Relaxed structures: amorphous Sn62Al25Zr8Zn5 oxide

A learned potential made each cell by melting and quenching, and DFT then relaxed it at 0 K.

A cell of the glass, with its volume free (Al8O64Sn22Zn2Zr3), relaxed in r2SCAN+rVV10:
99
Lattice="10.574 0 0 0 10.574 0 0 0 10.574" pbc="T T T"
O 9.507 6.325 0.208
O 5.269 4.372 0.384
Zr 5.345 0.671 0.531
Sn 1.452 2.963 0.688
Sn 0.483 7.536 0.828
O 4.8 9.283 0.809
O 8.745 3.019 0.871
Al 9.434 4.718 1.008
Al 5.917 7.993 1.115
O 3.175 0.597 1.185
O 9.603 9.023 1.218
O 1.828 8.959 1.262
Sn 3.744 5.167 1.42
O 7.214 10.528 1.421
Zr 6.771 3.433 1.56
O 2.058 6.224 1.744
O 5.023 6.687 1.843
O 0.704 1.498 1.944
O 2.905 3.356 2.047
O 7.915 5.062 2.084
O 5.654 1.827 2.219
O 0.097 4.352 2.302
O 7.222 7.942 2.351
O 10.472 7.026 2.676
Sn 1.84 10.405 2.693
Zn 9.953 2.514 3.036
O 5.418 4.492 3.06
Al 1.031 5.711 3.141
Sn 9.08 8.452 3.131
Sn 6.999 0.666 3.32
Sn 6.77 6.162 3.293
O 8.047 2.393 3.384
Al 2.392 2.944 3.766
O 0.25 9.514 3.789
O 2.792 1.144 3.859
O 2.301 4.774 3.994
O 2.637 8.92 4.1
O 5.36 10.303 4.062
O 8.515 6.826 4.325
O 8.153 9.872 4.256
O 0.774 2.662 4.455
Zn 4.45 8.536 4.454
O 5.908 7.319 4.622
Al 5.192 4.051 4.796
O 5.987 2.357 4.954
O 0.988 6.553 5.004
Al 1.12 8.468 5.038
Sn 4.373 1.126 5.07
O 3.65 3.071 5.094
O 6.844 4.755 5.256
O 4.498 5.43 5.74
O 9.084 1.456 5.757
Sn 7.725 2.947 5.824
O 9.461 4.106 5.827
Sn 2.544 5.239 5.926
Zr 9.52 6.146 5.931
O 9.897 8.341 6.003
Sn 0.182 2.566 6.327
Sn 8.449 9.978 6.305
Sn 6.074 6.714 6.539
O 4.582 8.249 6.526
O 6.782 0.464 6.647
O 1.804 8.601 6.733
O 4.061 0.481 6.888
O 1.456 1.234 7.156
O 1.504 4.026 7.163
O 8.016 6.211 7.244
O 7.048 8.538 7.185
Al 3.208 7.927 7.55
O 9.935 10.287 7.595
O 2.774 6.233 7.674
O 7.223 3.09 7.786
O 10.548 6.337 7.767
Sn 5.571 9.863 7.803
O 4.263 3.384 7.946
Sn 0.248 8.466 8.032
Sn 3.068 1.865 8.155
O 9.982 2.438 8.204
O 5.773 6.022 8.425
Al 0.25 0.845 8.748
Sn 1.34 5.319 8.943
O 3.941 8.77 8.88
Sn 5.79 4.087 8.987
O 9.152 8.321 9.118
O 1.202 9.901 9.241
Sn 8.059 6.578 9.254
O 4.153 0.715 9.391
Sn 8.446 2.574 9.454
O 6.586 10.393 9.477
O 1.629 1.837 9.628
O 1.398 7.303 9.635
O 7.729 4.652 9.784
O 9.32 0.755 9.924
O 6.504 2.364 10.243
O 0.115 4.161 10.213
O 2.68 4.478 10.238
O 6.981 7.878 10.308
Sn 2.924 9.736 10.326
Sn 8.261 9.669 10.4

A cell of the glass, with its volume free (Al10O66Sn22ZnZr3), relaxed in r2SCAN+rVV10:
102
Lattice="10.713 0 0 0 10.713 0 0 0 10.713" pbc="T T T"
Al 2.154 0.231 0.05
O 7.759 7.124 0.435
O 8.658 4.765 0.514
Zr 4.569 6.328 0.498
Sn 8.87 2.738 0.591
O 4.31 3.986 0.593
O 2.346 7.184 0.558
O 2.348 1.904 0.814
O 6.167 10.132 0.929
Al 4.497 9.409 1.015
O 6.842 2.759 1.063
O 1.497 4.622 1.147
O 8.497 0.805 1.482
O 3.213 10.411 1.913
O 6.014 5.485 1.974
Al 1.846 6.3 2.019
O 4.709 7.96 2
Sn 7.992 5.87 2.086
Sn 6.605 1.021 2.169
O 4.82 1.933 2.296
O 10.185 2.804 2.306
Al 3.117 1.489 2.398
O 3.552 5.74 2.521
Sn 4.708 3.979 2.633
O 0.673 10.701 2.554
Al 1.021 3.735 2.676
O 8.959 7.35 2.915
Sn 9.733 0.816 3.074
O 2.063 7.79 3.077
O 2.783 3.181 3.163
O 0.833 5.468 3.251
Sn 2.033 9.703 3.525
O 8.221 4.723 3.759
Sn 4.071 7.336 3.82
O 8.126 1.869 3.942
O 6.134 0.324 3.973
O 8.773 9.858 3.978
O 2.791 0.941 4.165
O 5.396 3.912 4.406
O 3.797 9.239 4.431
O 0.781 3.279 4.475
O 5.75 6.947 4.78
Sn 9.098 7.965 4.768
Sn 9.423 3.368 4.898
O 10.111 1.197 5.108
Al 2.593 2.648 5.115
Sn 6.678 5.13 5.241
Sn 1.279 5.482 5.204
Sn 4.586 0.106 5.29
O 0.203 7.387 5.265
Sn 7.752 0.236 5.394
O 2.834 6.905 5.466
O 1.305 9.757 5.516
O 2.821 4.302 5.874
O 7.954 6.725 5.87
O 4.289 2.004 5.954
O 10.243 4.953 6.013
O 6.163 9.701 5.985
Al 0.663 0.559 6.111
O 7.808 3.694 6.087
O 8.591 9.233 6.491
O 1.78 1.822 6.622
Sn 1.458 8.075 6.687
Zr 6.535 7.84 6.908
O 7.698 1.338 7.048
O 5.691 5.309 7.019
O 3.767 10.454 7.194
O 1.57 6.066 7.377
O 9.924 2.957 7.493
Sn 3.731 5.491 7.475
O 4.593 7.525 7.475
O 10.57 0.169 7.632
Al 8.178 3.101 7.703
Sn 3.619 1.657 7.855
O 10.6 8.207 8.037
Al 9.476 9.539 8.02
Zr 10.499 5.113 8.143
O 8.52 4.831 8.477
O 2.339 8.444 8.451
O 6.159 9.566 8.544
Sn 0.352 1.845 8.639
O 3.765 3.525 8.601
Zn 7.003 0.63 8.7
O 7.516 7.359 8.674
Sn 4.201 9.105 8.66
O 1.052 3.753 9.023
O 2.135 1.13 9.147
O 5.238 1.526 9.174
O 7.656 2.567 9.351
O 8.533 10.005 9.435
O 3.382 5.729 9.524
Al 7.817 5.876 9.737
O 10.584 6.303 9.792
O 6.134 5.234 9.948
Sn 1.013 7.919 9.917
Sn 5.803 3.268 10.014
Sn 7.137 8.779 10.199
Sn 2.51 3.837 10.349
O 5.119 8.061 10.316
O 3.67 10.101 10.29
O 10.285 1.786 10.4
O 0.873 9.736 10.613

A cell of the glass, with its volume free (Al8O64Sn22Zn2Zr3), relaxed in r2SCAN+rVV10:
99
Lattice="10.7367 0 0 0 10.7367 0 0 0 10.7367" pbc="T T T"
O 0.338 7.191 0.063
Sn 9.213 2.806 0.153
O 6.966 2.178 0.308
O 7.082 7.168 0.289
Sn 5.25 6.505 0.382
O 3.773 8.027 0.403
Al 3.704 3.408 0.703
O 7.316 10.03 0.775
Zr 1.031 0.52 0.964
O 5.152 4.582 1.002
Sn 5.733 0.516 1.18
O 10.131 9.767 1.213
O 8.376 4.151 1.337
O 4.605 2.108 1.725
Sn 0.315 8.038 1.79
O 9.896 1.603 1.995
Sn 8.622 0.074 2.117
Zr 6.584 3.535 2.082
O 2.835 3.744 2.283
O 4.966 7.066 2.301
Sn 3.483 8.385 2.352
O 1.925 6.96 2.461
O 4.901 9.994 2.537
O 1.701 9.508 2.604
O 6.994 1.285 2.686
O 1.669 1.395 2.731
O 6.99 5.517 2.818
O 9.496 7.223 2.756
O 0.134 4.532 3.073
Sn 8.986 5.084 3.255
Sn 3.424 2.064 3.431
Sn 2.011 5.201 3.395
O 8.053 3.304 3.756
Al 5.684 6.374 3.776
O 8.708 9.949 3.827
Zn 0.09 1.817 3.94
O 3.946 5.567 4.045
O 5.336 2.981 4.062
O 6.408 8.045 4.243
Sn 8.416 8.078 4.285
O 3.529 8.663 4.352
Al 2.063 9.902 4.507
O 3.507 0.405 4.612
Al 6.92 2.24 4.602
Sn 5.203 9.793 4.63
O 0.579 0.142 4.982
O 2.903 3.281 4.978
Al 4.556 4.299 5.103
O 8.796 6.255 5.053
O 6.468 0.619 5.18
O 6.079 5.321 5.171
O 1.491 5.601 5.341
O 10.568 3.02 5.477
O 1.351 8.686 5.705
O 9.178 8.695 6.085
Al 10.673 9.753 6.221
O 7.312 2.9 6.261
Zr 1.552 3.767 6.418
O 5.843 9.369 6.544
O 4.13 7.174 6.603
Sn 2.161 7.063 6.696
O 8.982 0.83 6.825
O 4.743 4.08 6.842
Sn 9.208 2.879 7.033
Sn 6.743 4.825 6.952
Sn 7.01 0.214 7.113
Sn 9.047 6.882 7.138
O 8.762 4.875 7.316
O 6.981 6.878 7.331
Al 5.465 7.819 7.472
O 0.238 6.919 7.565
O 2.306 5.208 7.703
O 0.243 3.134 7.956
O 0.133 9.868 7.985
O 3.28 10.464 8.025
O 2.71 2.774 8.066
O 5.846 1.438 8.2
Sn 4.059 4.622 8.644
O 2.306 7.914 8.576
Zn 9.625 0.382 8.753
O 6.337 4.36 8.833
O 7.833 10.324 8.84
Sn 3.868 1.335 8.902
O 8.371 2.565 8.975
O 9.039 7.881 8.977
O 5.534 8.748 9.012
O 4.715 6.393 9.192
Sn 0.404 8.258 9.175
Al 6.549 2.688 9.34
Sn 3.501 9.173 9.547
Sn 1.33 3.377 9.626
O 4.692 2.873 9.883
Sn 7.406 8.683 9.871
O 10.437 1.284 10.241
O 2.825 4.55 10.313
O 4.446 0.078 10.474
O 1.677 9.762 10.481
O 2.343 1.949 10.709
O 10.659 4.103 10.706

A cell of the glass, with its volume free (Al10O65Sn22Zn2Zr2), relaxed in r2SCAN+rVV10:
101
Lattice="10.6855 0 0 0 10.6855 0 0 0 10.6855" pbc="T T T"
O 1.256 9.497 0.119
O 4.288 6.123 0.157
Sn 9.539 2.753 0.317
Zr 1.029 5.325 0.322
O 2.481 1.827 0.4
Sn 3.026 10.519 0.405
Sn 6.199 5.866 0.538
O 8.16 10.39 0.711
Al 6.06 2.313 0.767
Sn 6.178 9.553 0.758
O 4.116 8.858 0.977
Sn 10.129 9.808 1.03
O 0.614 3.521 1.104
O 5.238 0.715 1.28
Al 9.236 6.689 1.433
Al 3.547 7.151 1.535
O 10.242 1.162 1.552
O 5.907 4.004 1.567
O 7.774 5.826 1.795
O 2.48 5.616 1.868
O 9.061 8.308 2.008
O 8.889 3.505 2.08
O 0.046 6.123 2.101
Sn 1.654 2.201 2.18
O 2.485 0.35 2.381
O 5.086 6.659 2.455
O 7.08 1.849 2.649
Al 7.375 4.249 2.568
O 6.608 9.444 2.682
Zn 4.162 4.81 2.919
O 0.381 9.484 2.851
O 2.552 7.674 3.024
O 3.182 3.098 3.07
Sn 9.097 1.85 3.267
Al 1.302 6.372 3.318
Sn 5.781 0.518 3.462
O 0.324 2.493 3.719
Zr 2.251 9.572 3.725
Sn 5.638 8.049 3.821
O 4.39 9.687 3.856
O 9.095 0.002 4.013
Sn 9.526 8.668 4.012
O 6.948 4.463 4.155
O 7.567 7.716 4.333
O 1.196 5.141 4.596
O 0.28 7.368 4.637
O 4.858 1.717 4.761
Al 3.665 2.952 4.793
O 4.161 4.611 4.946
Al 0.939 3.459 5.083
O 8.649 2.421 5.169
O 6.757 0.14 5.26
O 4.611 7.354 5.36
O 1.656 10.287 5.387
O 2.214 2.369 5.561
Sn 7.689 4.169 5.906
O 9.006 5.872 5.88
Sn 8.704 0.387 5.986
Al 0.117 5.996 5.983
O 9.09 9.021 6.041
Al 4.633 5.663 6.27
Sn 7.676 7.438 6.33
O 6.461 5.785 6.453
O 0.305 4.146 6.58
O 4.114 10.372 6.574
Sn 5.611 1.126 6.657
O 10.397 1.096 6.779
O 6.364 2.976 6.85
Sn 2.27 0.667 6.95
O 3.055 6.636 7.053
Sn 4.011 8.477 7.06
O 6.214 8.651 7.086
O 3.957 2.04 7.404
O 7.572 0.719 7.634
O 8.638 3.945 7.74
O 10.66 6.722 7.765
O 2.04 9.295 7.823
Sn 10.405 2.771 7.919
O 4.591 4.821 7.918
O 1.56 1.996 8.325
O 7.941 7.324 8.341
Zn 6.147 3.801 8.604
Sn 9.012 5.69 8.815
O 4.644 7.77 8.842
Al 6.409 8.217 8.858
Sn 0.679 8.362 8.942
Sn 3.45 6.025 8.984
O 3.631 0.363 9.323
Sn 3.297 2.471 9.323
Sn 8.19 0.316 9.474
O 9.85 1.504 9.453
O 6.418 9.944 9.476
O 10.258 4.162 9.628
O 9.703 9.38 9.586
O 2.435 4.372 9.687
O 7.246 5.021 9.745
O 1.867 6.99 9.917
O 5.132 2.837 10.011
O 7.609 2.148 10.529
O 9.877 6.533 10.475
O 6.692 7.738 10.668

A cell of the glass, with its volume free (Al8O64Sn22Zn2Zr3), relaxed in r2SCAN+rVV10:
99
Lattice="10.7308 0 0 0 10.7308 0 0 0 10.7308" pbc="T T T"
O 1.694 8.006 0.009
O 4.822 1.731 0.091
Sn 7.927 4.676 0.082
Sn 4.19 5.099 0.058
Sn 8.113 8.37 0.06
Sn 3.643 8.727 0.196
Sn 0.615 9.918 0.34
O 9.807 0.475 0.357
O 9.729 3.672 0.538
O 6.98 9.954 0.925
O 2.635 10.445 0.883
O 1.435 2.419 0.975
Sn 6.437 1.212 1.3
O 1.173 5.557 1.318
O 3.67 4.667 1.928
O 7.886 7.823 1.917
O 4.614 8.248 1.863
Al 0.769 7.199 1.98
O 7.802 4.906 2.09
O 0.405 8.954 2.085
O 5.955 2.93 2.349
O 8.009 1.606 2.551
O 5.354 0.222 2.656
Al 1.332 2.153 2.734
Sn 6.428 9.144 2.771
Al 2.139 5.166 2.879
O 2.258 6.99 2.978
O 0.379 0.663 3.204
O 3.047 1.879 3.201
O 10.222 6.749 3.178
O 1.088 3.765 3.415
Sn 8.125 6.489 3.382
Sn 4.475 3.468 3.503
O 8.222 9.963 3.535
Al 9.307 0.971 3.574
Sn 7.689 3.403 3.553
Al 0.957 9.73 3.581
O 6.188 7.246 3.722
O 2.675 9.575 3.778
O 9.615 2.709 3.945
Zr 3.985 7.738 3.951
Sn 4.011 0.297 4.2
O 3.325 4.927 4.297
O 6.064 4.524 4.353
O 8.786 4.943 4.532
O 5.132 9.355 4.516
Al 10.446 4.121 4.656
O 0.132 8.866 4.891
O 4.831 2.075 5.028
O 0.812 5.605 5.068
Al 10.499 7.062 5.085
O 8.685 7.434 5.142
Sn 8.873 9.369 5.312
O 9.26 0.623 5.364
O 7.395 2.873 5.735
O 3.092 7.339 5.727
Sn 2.535 5.323 6.115
O 3.455 0.193 6.227
Zr 6.3 4.637 6.409
O 10.408 3.795 6.546
O 7.525 9.971 6.648
O 0.855 1.136 6.687
Sn 7.849 1.261 6.693
O 2.464 3.379 6.714
O 4.519 5.548 6.793
Sn 4.137 2.025 6.93
O 10.385 6.822 7.024
O 7.675 5.692 7.184
Al 0.878 2.719 7.324
O 5.573 8.113 7.286
Sn 1.882 10.502 7.604
O 5.991 0.967 7.728
O 5.395 3.357 7.738
Sn 3.915 7.268 7.744
O 0.213 9.244 7.666
Sn 9.47 5.189 7.792
O 2.218 6.139 7.989
Sn 6.028 9.743 8.196
O 9 1.084 8.284
O 2.623 8.729 8.309
O 3.152 1.379 8.494
Zn 9.426 9.935 8.533
Sn 0.793 7.515 8.676
O 8.517 3.832 8.968
O 0.467 2.863 9.073
O 7.702 9.283 9.112
Zn 5.94 2.603 9.402
O 0.008 5.704 9.396
O 1.318 0.216 9.523
O 4.734 9.816 9.708
O 4.197 6.908 9.93
Sn 9.43 2.082 9.972
O 2.825 3.905 10.024
O 8.063 6.506 10.117
O 10.04 8.594 10.132
O 5.961 4.452 10.355
Zr 2.866 1.48 10.481
O 7.467 2.212 10.589
Sn 0.862 4.224 10.599

A cell of the glass, with its volume free (Al8O62Sn21Zn2Zr3), relaxed in r2SCAN+rVV10:
96
Lattice="10.6771 0 0 0 10.6771 0 0 0 10.6771" pbc="T T T"
Sn 6.891 5.699 0.087
O 1.975 0.347 0.324
O 1.018 5.477 0.328
O 0.399 8.315 0.307
Sn 2.397 8.962 0.353
O 6.708 9.456 0.444
Sn 9.929 6.492 0.515
Sn 6.005 0.75 0.56
O 4.199 10.008 0.833
O 5.826 4.154 0.898
O 8.591 5.01 1.026
O 4.335 1.827 1.176
O 3.416 7.444 1.305
Sn 5.3 8.291 1.262
O 10.082 10.668 1.33
Sn 0.034 1.825 1.536
O 3.386 4.286 1.671
Al 3.1 0.63 1.758
O 6.12 6.556 1.791
O 0.044 3.751 2.013
Sn 1.617 4.867 2.277
O 8.877 2.163 2.423
O 9.74 7.326 2.379
O 1.95 9.287 2.393
O 1.846 1.806 2.499
Sn 10.533 9.212 2.502
O 6.5 0.553 2.654
Sn 5.094 4.945 2.682
Zr 8.702 4.155 2.967
O 1.459 6.641 3.108
Al 3.033 7.784 3.188
O 4.688 8.664 3.163
O 3.71 0.575 3.484
O 8.809 9.827 3.591
O 6.8 4.747 3.704
O 3.961 6.134 3.805
Sn 8.248 1.04 3.958
O 4.825 3.257 3.967
O 9.985 5.042 4.027
Al 10.408 6.768 4.081
Sn 5.344 10.282 4.11
Sn 3.009 2.369 4.158
O 2.089 4.188 4.262
O 0.144 8.61 4.391
O 8.058 2.991 4.769
Al 6.334 3.42 4.934
O 2.774 7.891 5.05
O 9.986 1.519 5.055
Al 8.521 8.839 5.065
O 6.72 9.008 5.087
O 6.576 1.032 5.244
O 8.949 7.154 5.199
Sn 2.656 5.863 5.377
O 0.734 6.458 5.627
Al 1.265 8.49 5.753
O 2.874 1.979 6.019
O 1.672 10.144 6.145
O 4.615 10.279 6.066
Zn 10.601 0.22 6.389
O 8.705 10.055 6.397
Zr 9.582 3.012 6.504
Al 3.114 0.358 6.647
O 5.97 3.97 6.555
O 8.537 4.849 6.663
Sn 6.616 10.201 6.727
Sn 9.8 6.39 6.991
O 5.139 6.822 6.993
O 0.097 8.247 7.127
Sn 6.791 5.745 7.206
O 2.658 5.861 7.421
O 0.19 4.501 7.57
O 0.097 1.831 7.663
O 8.176 2.089 7.717
O 7.972 7.267 7.799
Zn 6.479 2.925 8.255
O 3.136 0.546 8.359
O 6.256 9.711 8.531
Sn 4.071 6.921 8.639
O 0.333 10.472 8.899
O 6.702 4.814 9.001
Sn 1.544 4.974 9.012
Sn 10.53 8.619 9.034
O 10.477 6.549 9.07
Zr 9.125 0.94 9.207
Sn 1.581 1.325 9.178
O 2.607 8.166 9.195
O 8.775 9.53 9.29
O 5.335 2.152 9.539
Al 7.266 8.577 9.512
O 2.29 3.154 9.674
O 3.584 5.281 9.711
O 5.667 7.368 9.9
O 10.54 2.073 10.241
O 7.737 1.338 10.495
O 8.181 7.26 10.49
Sn 4.162 3.423 10.567
